Relaxed structures from a DFT study of B on Si's site next to Te on Si's site in Si (Fd-3m)

They can include metastable forms, forms that only their symmetry keeps from distorting, and reference structures, such as a clean host or a free molecule. Many lattices were held, and may come from another functional. Learned potentials proposed many of the starting structures, and made any amorphous part.

A supercell with the defect (1 B, 214 Si and 1 Te atoms, net moment 1 μB), relaxed in r2SCAN:
216
Lattice="16.3327 0 0 0 0 16.3327 0 -16.3327 0" pbc="T T T"
Si 0.686 -15.65 0.687
Si 6.123 -15.651 0.684
Si 11.568 -15.649 0.686
Si 3.403 -12.93 0.677
Si 8.845 -12.929 0.684
Si 14.288 -12.931 0.684
Si 0.68 -10.208 0.68
Si 6.125 -10.207 0.678
Si 11.566 -10.206 0.689
Si 3.403 -7.485 0.679
Si 8.845 -7.49 0.685
Si 14.291 -7.487 0.682
Si 0.682 -4.764 0.68
Si 6.125 -4.762 0.681
Si 11.567 -4.765 0.686
Si 3.401 -2.041 0.683
Si 8.844 -2.041 0.686
Si 14.292 -2.039 0.685
Si 4.762 -14.289 2.042
Si 10.204 -14.291 2.046
Si 15.645 -14.292 2.049
Si 2.04 -11.569 2.04
Si 7.484 -11.567 2.041
Si 12.927 -11.572 2.047
Si 10.206 -8.853 2.049
Si 4.765 -8.845 2.04
Si 15.652 -8.848 2.043
Si 2.042 -6.124 2.041
Si 7.487 -6.116 2.047
Si 12.93 -6.128 2.044
Si 4.766 -3.399 2.043
Si 10.207 -3.401 2.046
Si 15.655 -3.403 2.041
Si 2.049 -0.677 2.047
Si 7.484 -0.677 2.046
Si 12.928 -0.679 2.045
Si 3.411 -15.652 3.412
Si 8.842 -15.65 3.408
Si 14.273 -15.649 3.418
Si 0.677 -12.93 3.404
Si 6.121 -12.927 3.4
Si 11.563 -12.933 3.411
Si 3.4 -10.206 3.401
Si 8.844 -10.218 3.414
Si 14.289 -10.209 3.405
Si 0.679 -7.486 3.403
Si 6.125 -7.483 3.402
Si 11.567 -7.492 3.402
Si 3.403 -4.763 3.402
Si 14.292 -4.765 3.401
Si 8.841 -4.749 3.416
Si 0.685 -2.042 3.4
Si 6.124 -2.04 3.407
Si 11.565 -2.039 3.404
Si 2.041 -14.289 4.762
Si 7.478 -14.284 4.763
Si 12.9 -14.296 4.793
Si 4.762 -11.565 4.761
Si 10.201 -11.586 4.782
Si 15.648 -11.571 4.767
Si 12.928 -8.851 4.768
Si 2.04 -8.845 4.764
Si 7.485 -8.845 4.762
Si 4.766 -6.12 4.764
Si 10.206 -6.131 4.753
Si 15.652 -6.125 4.765
Si 2.046 -3.4 4.763
Si 7.487 -3.374 4.787
Si 12.93 -3.401 4.757
Si 4.779 -0.675 4.776
Si 10.205 -0.681 4.769
Si 15.658 -0.676 4.755
Si 0.681 -15.651 6.125
Si 6.146 -15.649 6.144
Si 8.837 -12.953 6.149
Si 3.4 -12.928 6.122
Si 14.279 -12.932 6.129
Si 0.677 -10.208 6.126
Si 6.122 -10.204 6.122
Si 11.565 -10.214 6.129
Si 3.403 -7.484 6.125
Si 8.847 -7.488 6.124
Si 14.289 -7.489 6.127
Si 0.683 -4.763 6.123
Si 6.127 -4.755 6.126
Si 11.572 -4.775 6.107
Si 3.406 -2.038 6.124
Si 14.301 -2.045 6.111
Si 11.504 -15.634 6.168
Si 8.823 -1.983 6.165
Si 10.18 -3.43 7.441
Si 12.948 -0.657 7.447
Si 4.767 -14.284 7.478
Si 15.65 -14.289 7.484
Si 2.042 -11.568 7.484
Si 7.479 -11.567 7.48
Si 12.9 -11.597 7.494
Si 15.645 -8.854 7.489
Si 4.763 -8.847 7.484
Si 10.206 -8.85 7.486
Si 2.048 -6.118 7.485
Si 7.484 -6.126 7.482
Si 12.928 -6.124 7.485
Si 4.789 -3.374 7.486
Si 15.656 -3.399 7.484
Si 2.045 -0.677 7.484
Si 10.047 -14.395 7.59
Si 7.583 -0.523 7.585
B 8.683 -15.506 8.699
Si 11.696 -2.189 8.699
Si 14.291 -15.654 8.849
Si 3.408 -15.649 8.842
Si 6.147 -12.951 8.842
Si 11.503 -12.973 8.832
Si 0.682 -12.931 8.847
Si 3.413 -10.22 8.847
Si 8.844 -10.213 8.846
Si 14.274 -10.223 8.847
Si 0.689 -7.494 8.845
Si 6.125 -7.488 8.846
Si 11.57 -7.491 8.844
Si 8.847 -4.772 8.846
Si 14.304 -4.773 8.84
Si 3.416 -4.748 8.841
Si 0.685 -2.041 8.844
Si 6.16 -1.98 8.823
Si 7.584 -14.392 10.049
Te 10.104 -0.556 10.083
Si 2.046 -14.291 10.204
Si 12.947 -14.254 10.185
Si 4.782 -11.583 10.202
Si 10.206 -11.572 10.21
Si 15.658 -11.563 10.205
Si 2.052 -8.854 10.205
Si 7.487 -8.85 10.205
Si 12.93 -8.849 10.208
Si 4.76 -6.127 10.201
Si 10.208 -6.132 10.205
Si 15.665 -6.133 10.207
Si 2.045 -3.401 10.205
Si 7.451 -3.417 10.174
Si 12.954 -3.43 10.227
Si 4.767 -0.678 10.205
Si 15.658 -0.68 10.206
Si 6.161 -15.63 11.507
Si 8.824 -12.971 11.509
Si 0.685 -15.651 11.568
Si 3.408 -12.93 11.564
Si 14.3 -12.918 11.574
Si 0.686 -10.207 11.569
Si 6.127 -10.213 11.567
Si 11.566 -10.208 11.568
Si 3.404 -7.49 11.569
Si 8.846 -7.491 11.569
Si 14.295 -7.49 11.567
Si 0.687 -4.766 11.567
Si 6.114 -4.77 11.571
Si 11.571 -4.781 11.57
Si 3.403 -2.038 11.565
Si 14.302 -2.044 11.57
Si 11.694 -15.506 11.717
Si 8.724 -2.147 11.674
Si 4.791 -14.292 12.901
Si 15.656 -14.291 12.927
Si 2.047 -11.571 12.927
Si 7.492 -11.593 12.902
Si 12.929 -11.563 12.93
Si 4.769 -8.85 12.927
Si 10.209 -8.85 12.93
Si 15.656 -8.848 12.929
Si 2.044 -6.127 12.929
Si 7.487 -6.125 12.925
Si 12.936 -6.132 12.934
Si 4.76 -3.4 12.928
Si 10.236 -3.417 12.944
Si 15.661 -3.407 12.932
Si 2.045 -0.679 12.927
Si 7.45 -0.647 12.944
Si 10.179 -14.247 12.958
Si 12.953 -0.701 12.956
Si 8.845 -15.651 14.299
Si 3.416 -15.647 14.273
Si 14.301 -15.647 14.301
Si 0.683 -12.93 14.29
Si 6.128 -12.931 14.282
Si 11.569 -12.912 14.304
Si 3.405 -10.208 14.29
Si 8.844 -10.221 14.277
Si 14.292 -10.207 14.292
Si 0.682 -7.487 14.291
Si 6.126 -7.488 14.29
Si 11.569 -7.491 14.293
Si 3.403 -4.765 14.292
Si 8.841 -4.767 14.296
Si 14.293 -4.764 14.292
Si 0.686 -2.041 14.291
Si 6.113 -2.043 14.299
Si 11.569 -2.041 14.308
Si 2.048 -14.292 15.645
Si 4.767 -11.57 15.647
Si 7.489 -8.853 15.644
Si 7.482 -14.287 15.654
Si 12.926 -14.29 15.652
Si 10.204 -11.558 15.661
Si 15.652 -11.57 15.652
Si 2.043 -8.848 15.651
Si 12.93 -8.849 15.656
Si 4.767 -6.124 15.65
Si 10.212 -6.128 15.656
Si 15.655 -6.126 15.653
Si 2.043 -3.402 15.652
Si 7.486 -3.397 15.652
Si 12.934 -3.406 15.658
Si 4.758 -0.673 15.655
Si 10.205 -0.677 15.66
Si 15.662 -0.681 15.659

A supercell with the defect (1 B, 62 Si and 1 Te atoms, net moment 1 μB), relaxed in r2SCAN:
64
Lattice="10.8884 0 0 0 0 10.8885 0 -10.8885 0" pbc="T T T"
Si 6.156 -4.737 0.623
Si 8.822 -2.09 0.632
Si 0.677 -10.225 0.68
Si 6.122 -10.213 0.684
Si 3.406 -7.488 0.68
Si 3.413 -2.03 0.677
Si 8.738 -7.58 0.775
Si 0.812 -4.616 0.836
Si 4.766 -8.849 2.042
Si 7.456 -6.089 2.05
Si 4.781 -3.402 2.017
Si 2.044 -0.683 2.043
Si 7.489 -0.696 2.02
Si 10.233 -8.864 2.059
Si 2.067 -6.142 2.076
Si 10.183 -3.369 2.073
Si 3.397 -10.207 3.402
Si 8.832 -10.218 3.414
Si 0.673 -7.484 3.421
Si 6.121 -7.49 3.406
Si 3.416 -4.756 3.414
Si 8.839 -4.764 3.418
Si 0.677 -2.036 3.414
Si 6.118 -2.037 3.394
Si 2.042 -8.848 4.764
Si 7.486 -8.824 4.779
Si 4.792 -6.11 4.77
Si 10.2 -6.126 4.778
Si 2.018 -3.41 4.779
Si 7.474 -3.389 4.76
Si 4.758 -0.677 4.762
Si 10.207 -0.69 4.775
Si 0.678 -10.218 6.121
Si 6.118 -10.199 6.121
Si 3.413 -7.482 6.11
Si 6.147 -4.759 6.149
Si 8.836 -2.062 6.147
Si 3.385 -2.041 6.126
Si 8.818 -7.437 6.173
Si 0.618 -4.745 6.167
Si 2.059 -6.096 7.447
Si 10.18 -8.878 7.451
Si 4.781 -8.822 7.483
Si 4.763 -3.393 7.475
Si 2.017 -0.697 7.495
Si 7.474 -0.677 7.474
Si 7.579 -5.963 7.584
Si 10.048 -3.506 7.591
Si 0.812 -7.641 8.697
B 8.674 -4.621 8.703
Si 3.418 -10.221 8.838
Si 8.84 -10.223 8.849
Si 6.155 -7.429 8.819
Si 3.406 -4.763 8.845
Si 0.617 -2.083 8.831
Si 6.148 -2.067 8.842
Si 7.581 -3.5 10.047
Te 10.125 -5.99 10.072
Si 2.067 -8.882 10.222
Si 7.455 -8.855 10.172
Si 4.769 -6.123 10.205
Si 2.059 -3.367 10.179
Si 4.792 -0.689 10.193
Si 10.202 -0.693 10.211

A supercell with the defect (1 B, 62 Si and 1 Te atoms, net moment 1 μB), relaxed in HSE06:
64
Lattice="10.8884 0 0 0 0 10.8885 0 -10.8885 0" pbc="T T T"
Si 6.156 -4.737 0.623
Si 8.821 -2.091 0.631
Si 0.676 -10.225 0.68
Si 6.122 -10.212 0.683
Si 3.406 -7.487 0.681
Si 3.412 -2.031 0.677
Si 8.74 -7.576 0.771
Si 0.808 -4.615 0.834
Si 4.766 -8.849 2.042
Si 7.456 -6.087 2.05
Si 4.781 -3.401 2.016
Si 2.044 -0.683 2.043
Si 7.489 -0.696 2.018
Si 10.234 -8.863 2.057
Si 2.066 -6.142 2.075
Si 10.18 -3.368 2.074
Si 3.397 -10.207 3.402
Si 8.832 -10.217 3.413
Si 0.673 -7.483 3.42
Si 6.121 -7.49 3.405
Si 3.415 -4.755 3.414
Si 8.838 -4.764 3.42
Si 0.677 -2.036 3.413
Si 6.118 -2.037 3.394
Si 2.042 -8.847 4.764
Si 7.487 -8.824 4.778
Si 4.792 -6.11 4.771
Si 10.201 -6.125 4.778
Si 2.018 -3.41 4.779
Si 7.473 -3.388 4.761
Si 4.758 -0.677 4.761
Si 10.207 -0.69 4.775
Si 0.678 -10.217 6.12
Si 6.118 -10.199 6.122
Si 3.411 -7.483 6.111
Si 8.837 -2.064 6.148
Si 3.385 -2.041 6.126
Si 8.818 -7.437 6.173
Si 6.148 -4.759 6.151
Si 0.617 -4.744 6.168
Si 2.059 -6.095 7.448
Si 10.179 -8.878 7.45
Si 4.78 -8.822 7.483
Si 4.764 -3.392 7.476
Si 2.017 -0.696 7.494
Si 7.474 -0.677 7.473
Si 7.583 -5.964 7.586
Si 10.047 -3.51 7.594
Si 0.807 -7.638 8.698
B 8.685 -4.632 8.713
Si 3.417 -10.221 8.838
Si 8.84 -10.224 8.849
Si 6.155 -7.429 8.818
Si 3.406 -4.763 8.845
Si 0.615 -2.083 8.83
Si 6.15 -2.07 8.842
Si 7.585 -3.505 10.047
Te 10.125 -5.988 10.071
Si 2.066 -8.881 10.223
Si 7.456 -8.854 10.17
Si 4.77 -6.123 10.205
Si 2.058 -3.366 10.177
Si 4.793 -0.69 10.193
Si 10.202 -0.693 10.211

A supercell with the defect (1 B, 62 Si and 1 Te atoms, net moment 1 μB), relaxed in PBEsol:
64
Lattice="10.8884 0 0 0 0 10.8885 0 -10.8885 0" pbc="T T T"
Si 6.159 -4.73 0.62
Si 8.817 -2.094 0.629
Si 0.675 -10.224 0.681
Si 6.121 -10.213 0.685
Si 3.408 -7.487 0.679
Si 3.411 -2.03 0.676
Si 8.724 -7.59 0.784
Si 0.814 -4.61 0.828
Si 4.766 -8.849 2.042
Si 4.781 -3.401 2.014
Si 2.043 -0.681 2.042
Si 7.489 -0.697 2.018
Si 10.232 -8.867 2.062
Si 2.066 -6.145 2.074
Si 7.45 -6.083 2.052
Si 10.178 -3.369 2.073
Si 3.395 -10.206 3.401
Si 8.829 -10.221 3.416
Si 0.671 -7.483 3.42
Si 6.12 -7.491 3.405
Si 3.416 -4.754 3.413
Si 8.837 -4.765 3.42
Si 0.678 -2.037 3.411
Si 6.116 -2.037 3.392
Si 2.041 -8.847 4.763
Si 7.486 -8.824 4.779
Si 4.794 -6.109 4.772
Si 10.2 -6.126 4.78
Si 2.017 -3.411 4.778
Si 7.473 -3.388 4.76
Si 4.758 -0.676 4.76
Si 10.207 -0.693 4.778
Si 0.679 -10.216 6.121
Si 6.117 -10.198 6.122
Si 3.41 -7.482 6.111
Si 3.385 -2.04 6.125
Si 8.814 -7.435 6.176
Si 6.153 -4.76 6.153
Si 0.613 -4.738 6.167
Si 8.837 -2.069 6.153
Si 2.061 -6.084 7.444
Si 10.176 -8.878 7.451
Si 4.78 -8.819 7.483
Si 4.767 -3.39 7.472
Si 2.016 -0.695 7.495
Si 7.474 -0.676 7.473
Si 7.592 -5.956 7.592
Si 10.042 -3.518 7.602
Si 0.813 -7.632 8.693
B 8.7 -4.644 8.726
Si 3.418 -10.22 8.837
Si 6.158 -7.424 8.812
Si 3.411 -4.76 8.843
Si 0.611 -2.082 8.824
Si 6.154 -2.073 8.842
Si 8.839 -10.225 8.85
Si 7.594 -3.51 10.04
Te 10.119 -5.993 10.077
Si 2.066 -8.881 10.224
Si 7.449 -8.856 10.166
Si 4.773 -6.121 10.204
Si 2.06 -3.361 10.167
Si 4.794 -0.692 10.191
Si 10.201 -0.694 10.212

A supercell with the defect (1 B, 62 Si and 1 Te atoms, net moment 1 μB), relaxed in RPBE:
64
Lattice="10.8884 0 0 0 0 10.8885 0 -10.8885 0" pbc="T T T"
Si 6.157 -4.732 0.621
Si 8.818 -2.093 0.63
Si 0.675 -10.225 0.681
Si 6.122 -10.213 0.684
Si 3.407 -7.487 0.679
Si 3.413 -2.029 0.676
Si 8.73 -7.586 0.781
Si 0.816 -4.611 0.834
Si 4.766 -8.849 2.042
Si 4.781 -3.402 2.016
Si 2.044 -0.682 2.042
Si 7.489 -0.697 2.019
Si 10.232 -8.866 2.061
Si 2.067 -6.144 2.076
Si 7.452 -6.085 2.051
Si 10.179 -3.368 2.074
Si 3.396 -10.206 3.402
Si 8.83 -10.219 3.415
Si 0.672 -7.483 3.421
Si 6.121 -7.49 3.405
Si 3.416 -4.754 3.413
Si 8.838 -4.764 3.42
Si 0.678 -2.036 3.412
Si 6.117 -2.037 3.393
Si 2.041 -8.847 4.764
Si 7.487 -8.824 4.779
Si 4.792 -6.109 4.771
Si 10.2 -6.126 4.779
Si 2.017 -3.411 4.778
Si 7.473 -3.388 4.761
Si 4.758 -0.677 4.761
Si 10.207 -0.691 4.776
Si 0.679 -10.216 6.121
Si 6.117 -10.198 6.122
Si 3.411 -7.482 6.11
Si 8.838 -2.065 6.149
Si 3.385 -2.04 6.125
Si 8.815 -7.435 6.174
Si 6.15 -4.76 6.151
Si 0.615 -4.74 6.167
Si 2.06 -6.089 7.445
Si 10.177 -8.879 7.45
Si 4.78 -8.82 7.484
Si 4.765 -3.391 7.474
Si 2.016 -0.695 7.495
Si 7.474 -0.677 7.473
Si 7.586 -5.96 7.588
Si 10.045 -3.512 7.597
Si 0.815 -7.639 8.692
B 8.689 -4.633 8.715
Si 3.418 -10.22 8.837
Si 8.839 -10.224 8.85
Si 6.156 -7.426 8.815
Si 3.408 -4.762 8.844
Si 0.614 -2.082 8.827
Si 6.152 -2.07 8.842
Si 7.588 -3.507 10.043
Te 10.123 -5.991 10.074
Si 2.067 -8.883 10.225
Si 7.452 -8.856 10.168
Si 4.771 -6.122 10.205
Si 2.06 -3.363 10.172
Si 4.794 -0.691 10.191
Si 10.201 -0.694 10.212
